Relaxed structures: I4/mmm Ba2HfS4(001) on Fd-3m Si(100)

5 cells of Ba2HfS4(001) on 9 of Si(100), with [120] along [011]; the film is strained by +4.7% and +4.7% in the plane and −2.2% along its normal. The learned potential PET-MAD placed the film on the substrate, for up to three pairs of terminations. DFT then relaxed up to 6 Å on each side of the interface, with the rest of the substrate held and the rest of the film rigid, and the same atoms of each slab alone.

The interface (30 Ba, 18 H, 15 Hf, 60 S and 153 Si atoms), relaxed in r2SCAN+rVV10:
276
Lattice="11.5209 0 0 0 11.5209 0 0 0 60.48" pbc="T T F"
H 1.923 1.66 7.563
H 5.763 1.66 7.563
H 9.603 1.66 7.563
H 1.923 5.5 7.563
H 5.763 5.5 7.563
H 9.603 5.5 7.563
H 1.923 9.34 7.563
H 5.763 9.34 7.563
H 9.603 9.34 7.563
H 1.915 3.691 8.713
H 5.755 3.691 8.713
H 9.595 3.691 8.713
H 1.915 7.531 8.713
H 5.755 7.531 8.713
H 9.595 7.531 8.713
H 1.915 11.371 8.713
H 5.755 11.371 8.713
H 9.595 11.371 8.713
Si 1.92 2.223 8.937
Si 5.76 2.223 8.937
Si 9.6 2.223 8.937
Si 1.92 6.063 8.937
Si 5.76 6.063 8.937
Si 9.6 6.063 8.937
Si 1.92 9.904 8.937
Si 5.76 9.904 8.937
Si 9.6 9.904 8.937
Si 3.839 1.896 10.228
Si 7.679 1.896 10.228
Si 11.52 1.896 10.228
Si 3.839 5.736 10.228
Si 7.679 5.736 10.228
Si 11.52 5.736 10.228
Si 3.839 9.576 10.228
Si 7.679 9.576 10.228
Si 11.52 9.576 10.228
Si 0 3.818 11.585
Si 3.841 3.818 11.585
Si 7.681 3.818 11.585
Si 0 7.658 11.585
Si 3.841 7.658 11.585
Si 7.681 7.658 11.585
Si 0 11.498 11.585
Si 3.841 11.498 11.585
Si 7.681 11.498 11.585
Si 1.92 0.002 12.941
Si 5.76 0.002 12.941
Si 9.6 0.002 12.941
Si 1.92 3.842 12.941
Si 5.76 3.842 12.941
Si 9.6 3.842 12.941
Si 1.92 7.683 12.941
Si 5.76 7.683 12.941
Si 9.6 7.683 12.941
Si 1.92 1.92 14.295
Si 5.76 1.92 14.295
Si 9.601 1.92 14.295
Si 1.92 5.76 14.295
Si 5.76 5.76 14.295
Si 9.601 5.76 14.295
Si 1.92 9.601 14.295
Si 5.76 9.601 14.295
Si 9.601 9.601 14.295
Si 0 1.92 15.653
Si 3.84 1.92 15.653
Si 7.681 1.92 15.653
Si 0 5.76 15.653
Si 3.84 5.76 15.653
Si 7.681 5.76 15.653
Si 0 9.601 15.653
Si 3.84 9.601 15.653
Si 7.681 9.601 15.653
Si 0 0 17.011
Si 3.84 0 17.011
Si 7.681 0 17.011
Si 0 3.84 17.011
Si 3.84 3.84 17.011
Si 7.681 3.84 17.011
Si 0 7.681 17.011
Si 3.84 7.681 17.011
Si 7.681 7.681 17.011
Si 1.92 0 18.369
Si 5.76 0 18.369
Si 9.601 0 18.369
Si 1.92 3.84 18.369
Si 5.76 3.84 18.369
Si 9.601 3.84 18.369
Si 1.92 7.681 18.369
Si 5.76 7.681 18.369
Si 9.601 7.681 18.369
Si 1.92 1.92 19.726
Si 5.76 1.92 19.726
Si 9.601 1.92 19.726
Si 1.92 5.76 19.726
Si 5.76 5.76 19.726
Si 9.601 5.76 19.726
Si 1.92 9.601 19.726
Si 5.76 9.601 19.726
Si 9.601 9.601 19.726
Si 0 1.92 21.084
Si 3.84 1.92 21.084
Si 7.681 1.92 21.084
Si 0 5.76 21.084
Si 3.84 5.76 21.084
Si 7.681 5.76 21.084
Si 0 9.601 21.084
Si 3.84 9.601 21.084
Si 7.681 9.601 21.084
Si 0 0 22.442
Si 3.84 0 22.442
Si 7.681 0 22.442
Si 0 3.84 22.442
Si 3.84 3.84 22.442
Si 7.681 3.84 22.442
Si 0 7.681 22.442
Si 3.84 7.681 22.442
Si 7.681 7.681 22.442
Si 1.92 0 23.8
Si 5.76 0 23.8
Si 9.601 0 23.8
Si 1.92 3.84 23.8
Si 5.76 3.84 23.8
Si 9.601 3.84 23.8
Si 1.92 7.681 23.8
Si 5.76 7.681 23.8
Si 9.601 7.681 23.8
Si 1.92 1.92 25.157
Si 5.76 1.92 25.157
Si 9.601 1.92 25.157
Si 1.92 5.76 25.157
Si 5.76 5.76 25.157
Si 9.601 5.76 25.157
Si 1.92 9.601 25.157
Si 5.76 9.601 25.157
Si 9.601 9.601 25.157
Si 7.677 9.592 26.434
Si 7.677 1.856 26.49
Si 0.004 1.999 26.487
Si 11.515 5.712 26.546
Si 7.69 5.809 26.483
Si 0.002 9.609 26.534
Si 3.846 1.933 26.588
Si 3.836 5.748 26.555
Si 3.836 9.592 26.555
Si 7.683 3.834 27.735
Si 0.028 0.092 27.799
Si 7.698 7.745 27.834
Si 3.842 7.666 27.935
Si 11.516 7.653 27.889
Si 7.662 11.427 27.852
Si 0.045 3.82 27.992
Si 3.785 3.864 28
Si 3.864 11.502 27.951
Si 9.616 0.042 29.114
Si 1.907 0.121 29.248
Si 9.534 3.703 29.201
Si 5.824 3.919 29.198
Si 5.826 7.683 29.219
Si 1.906 7.536 29.292
Si 9.599 7.758 29.269
Si 5.781 11.29 29.352
Si 1.903 3.813 29.503
Si 6.653 1.871 29.873
Si 8.736 5.718 29.971
Si 1.132 9.59 29.988
Si 10.333 9.748 30.423
Si 8.915 1.803 30.486
Si 6.451 5.805 30.503
Si 6.401 9.366 30.745
Si 1.622 1.834 30.864
Si 2.034 5.803 30.881
S 3.31 1.582 32.399
S 0.341 6.076 32.359
S 4.996 8.959 32.481
S 9.948 10.349 32.481
S 7.528 3.738 32.651
Ba 6.495 0.457 32.935
Ba 10.775 2.988 32.864
Ba 4.44 4.756 32.869
Ba 8.728 7.396 32.893
Ba 1.879 9.704 33.038
S 0.658 0.468 34.901
S 1.834 3.875 34.941
S 3.002 7.284 34.883
S 8.79 1.511 35.019
Hf 7.604 3.885 35.031
S 6.44 6.238 34.962
Hf 5.283 8.507 35.032
S 7.594 9.636 34.995
Hf 2.99 1.587 35.054
S 5.291 2.681 35.129
S 9.885 5.092 35.071
Hf 0.71 6.165 35.05
S 11.108 8.46 35.09
S 4.107 10.822 35.141
Hf 9.926 10.771 35.082
Ba 6.441 0.411 37.153
Ba 11.049 2.716 37.153
Ba 4.136 5.02 37.153
Ba 8.745 7.324 37.153
Ba 1.832 9.628 37.153
S 2.983 1.565 37.525
S 7.591 3.869 37.525
S 0.679 6.173 37.525
S 5.287 8.478 37.525
S 9.896 10.782 37.525
S 6.442 0.409 40.198
S 11.051 2.713 40.198
S 4.138 5.017 40.198
S 8.747 7.321 40.198
S 1.834 9.625 40.198
Ba 2.983 1.562 40.571
Ba 7.592 3.866 40.571
Ba 0.679 6.17 40.571
Ba 5.288 8.475 40.571
Ba 9.896 10.779 40.571
S 0.676 0.409 42.709
Hf 6.441 0.413 42.708
S 8.745 1.564 42.708
S 5.284 2.713 42.709
Hf 11.049 2.717 42.708
S 1.832 3.868 42.708
Hf 4.136 5.021 42.708
S 9.892 5.017 42.709
S 6.44 6.172 42.708
S 2.98 7.321 42.709
Hf 8.745 7.325 42.708
S 11.049 8.476 42.708
Hf 1.832 9.629 42.708
S 7.588 9.626 42.709
S 4.136 10.78 42.708
Ba 2.984 1.563 44.847
Ba 7.593 3.868 44.847
Ba 0.68 6.172 44.847
Ba 5.289 8.476 44.847
Ba 9.897 10.78 44.847
S 6.439 0.413 45.219
S 11.048 2.717 45.219
S 4.135 5.021 45.219
S 8.744 7.325 45.219
S 1.831 9.63 45.219
S 2.986 1.561 47.892
S 7.595 3.865 47.892
S 0.682 6.169 47.892
S 5.29 8.473 47.892
S 9.899 10.777 47.892
Ba 6.44 0.41 48.265
Ba 11.048 2.714 48.265
Ba 4.136 5.018 48.265
Ba 8.744 7.322 48.265
Ba 1.831 9.627 48.265
S 0.683 0.409 50.408
Hf 2.992 1.565 50.448
S 8.749 1.561 50.409
S 5.291 2.713 50.408
S 1.836 3.866 50.409
Hf 7.6 3.869 50.448
S 9.9 5.018 50.408
Hf 0.688 6.174 50.448
S 6.444 6.17 50.409
S 2.987 7.322 50.408
Hf 5.296 8.478 50.448
S 11.053 8.474 50.409
S 7.595 9.626 50.408
S 4.14 10.778 50.409
Hf 9.905 10.782 50.448
Ba 6.451 0.407 52.434
Ba 11.06 2.712 52.434
Ba 4.147 5.016 52.434
Ba 8.755 7.32 52.434
Ba 1.843 9.624 52.434
S 2.974 1.559 52.917
S 7.582 3.863 52.917
S 0.67 6.167 52.917
S 5.278 8.472 52.917
S 9.886 10.776 52.917

The strained slab of I4/mmm Ba2HfS4(001) alone (30 Ba, 15 Hf and 60 S atoms), relaxed in r2SCAN+rVV10:
105
Lattice="11.5209 0 0 0 11.5209 0 0 0 33.6" pbc="T T F"
S 2.828 1.745 6.597
S 7.536 4.043 6.592
S 0.752 6.042 6.601
S 5.535 8.576 6.603
S 9.837 10.573 6.6
Ba 6.545 0.185 7.041
Ba 11.234 2.879 7.042
Ba 4.103 4.883 7.048
Ba 8.617 7.349 7.051
Ba 1.666 9.627 7.056
S 8.772 1.567 9.007
Hf 7.597 3.86 9.038
S 2.986 7.342 9.024
S 4.098 10.767 9.023
S 0.67 0.402 9.078
Hf 2.999 1.55 9.073
S 5.314 2.65 9.065
S 9.901 5.024 9.11
Hf 0.674 6.17 9.082
S 6.398 6.159 9.148
Hf 5.28 8.447 9.075
S 11.057 8.459 9.114
Hf 9.89 10.783 9.08
S 1.853 3.876 9.213
S 7.594 9.633 9.221
Ba 6.444 0.41 11.242
Ba 11.053 2.715 11.242
Ba 4.14 5.019 11.242
Ba 8.749 7.323 11.242
Ba 1.836 9.627 11.242
S 2.987 1.564 11.615
S 7.595 3.868 11.615
S 0.683 6.173 11.615
S 5.291 8.477 11.615
S 9.899 10.781 11.615
S 6.446 0.408 14.288
S 11.055 2.712 14.288
S 4.142 5.016 14.288
S 8.75 7.32 14.288
S 1.838 9.624 14.288
Ba 2.987 1.561 14.661
Ba 7.596 3.865 14.661
Ba 0.683 6.17 14.661
Ba 5.292 8.474 14.661
Ba 9.9 10.778 14.661
S 0.679 0.408 16.799
Hf 6.444 0.412 16.798
S 8.748 1.563 16.798
S 5.288 2.712 16.799
Hf 11.053 2.716 16.798
S 1.836 3.867 16.798
Hf 4.14 5.02 16.798
S 9.896 5.016 16.799
S 6.444 6.171 16.798
S 2.984 7.321 16.799
Hf 8.749 7.324 16.798
S 11.053 8.475 16.798
Hf 1.836 9.628 16.798
S 7.592 9.625 16.799
S 4.14 10.78 16.798
Ba 2.988 1.563 18.937
Ba 7.597 3.867 18.937
Ba 0.684 6.171 18.937
Ba 5.292 8.475 18.937
Ba 9.901 10.779 18.937
S 6.443 0.412 19.309
S 11.052 2.716 19.309
S 4.139 5.02 19.309
S 8.747 7.325 19.309
S 1.835 9.629 19.309
S 2.99 1.56 21.982
S 7.598 3.864 21.982
S 0.686 6.168 21.982
S 5.294 8.473 21.982
S 9.902 10.777 21.982
Ba 6.444 0.409 22.355
Ba 11.052 2.713 22.355
Ba 4.139 5.017 22.355
Ba 8.748 7.322 22.355
Ba 1.835 9.626 22.355
S 0.687 0.408 24.497
Hf 2.996 1.564 24.538
S 8.752 1.56 24.499
S 5.295 2.712 24.497
S 1.84 3.865 24.499
Hf 7.604 3.869 24.538
S 9.903 5.017 24.497
Hf 0.692 6.173 24.538
S 6.448 6.169 24.499
S 2.991 7.321 24.497
Hf 5.3 8.477 24.538
S 11.057 8.473 24.499
S 7.599 9.625 24.497
S 4.144 10.777 24.499
Hf 9.908 10.781 24.538
Ba 6.455 0.406 26.524
Ba 11.063 2.711 26.524
Ba 4.151 5.015 26.524
Ba 8.759 7.319 26.524
Ba 1.847 9.623 26.524
S 2.978 1.558 27.006
S 7.586 3.862 27.006
S 0.673 6.166 27.006
S 5.282 8.471 27.006
S 9.89 10.775 27.006
